Computed properties of Pt3ZnPbSb (P1)

This crystal was built from Pt3BiSb2 (Cmcm; itself a constructed crystal) by replacing Bi by Zn, then replacing 50% of the Sb by Pb in an ordered pattern, then rearranging the Pb and Sb atoms into a pattern of space group P1.

Method
r2SCAN: meta-GGA DFT (our DFT code), gave the structure
HSE06: hybrid DFT (our DFT code), at the r2SCAN geometry

Computing times, on virtual CPUs of a shared AMD EPYC server
Method | k-points | One run
r2SCAN (our DFT code) | 5×5×5 | 3.9 min on 6 CPUs
r2SCAN (VASP) | 5×5×5 | not given
HSE06 (our DFT code) | 5×5×5 | 3.9 min on 16 CPUs
One run is the wall time to compute the 24-atom cell from scratch, at fixed geometry with those k-points, plus any analysis of its bands, orbitals and charges, which differs between methods.

HSE06 tends to make a metal's bands too wide and its moments too large, so a GGA is often nearer to measurement. The density of states is a broadened average over interpolated bands, and can be 20% or more from the value at the Fermi level itself. The k-mesh alone can make changes of about 3% in the density of states, so its trend here is hardly resolved.

Structure
The crystal is triclinic (P1). Its primitive cell in POSCAR format:
Pt3ZnPbSb
1.0
0.0034 -7.1767 -0.0079
-5.9735 3.5853 -5.5204
5.9738 -3.5973 -5.5286
Pb Sb Pt Zn
4 4 12 4
Direct
0.9994 0.2103 0.551
0.0019 0.7015 0.0384
0.9964 0.2964 0.9538
0.3244 0.5427 0.2093
0.9918 0.7969 0.4541
0.6602 0.9497 0.2883
0.6613 0.461 0.7988
0.3304 0.0399 0.7071
0.9994 0.0002 0.9998
0.9736 0.5004 0.5021
0.9949 0.7556 0.7421
0.9776 0.2416 0.2576
0.6512 0.6541 0.3473
0.6285 0.1525 0.8508
0.3621 0.3459 0.6536
0.3503 0.8518 0.1519
0.3478 0.0889 0.4088
0.3643 0.6049 0.8936
0.6405 0.4016 0.0961
0.642 0.9022 0.5959
0.6689 0.3719 0.3678
0.6801 0.8852 0.8745
0.3081 0.1269 0.1361
0.3112 0.6178 0.6212

Stability
In r2SCAN another ordering, of space group P21/m, lies 5 meV/atom lower.

Properties
Formation energy (eV/atom): r2SCAN gives −0.403
Volume per atom (Å³): r2SCAN gives 19.73
Density of states within 0.4 eV of E_F (states/eV per atom): r2SCAN gives 0.35, HSE06 gives 0.30

It has no band gap in r2SCAN. It has none in HSE06 either.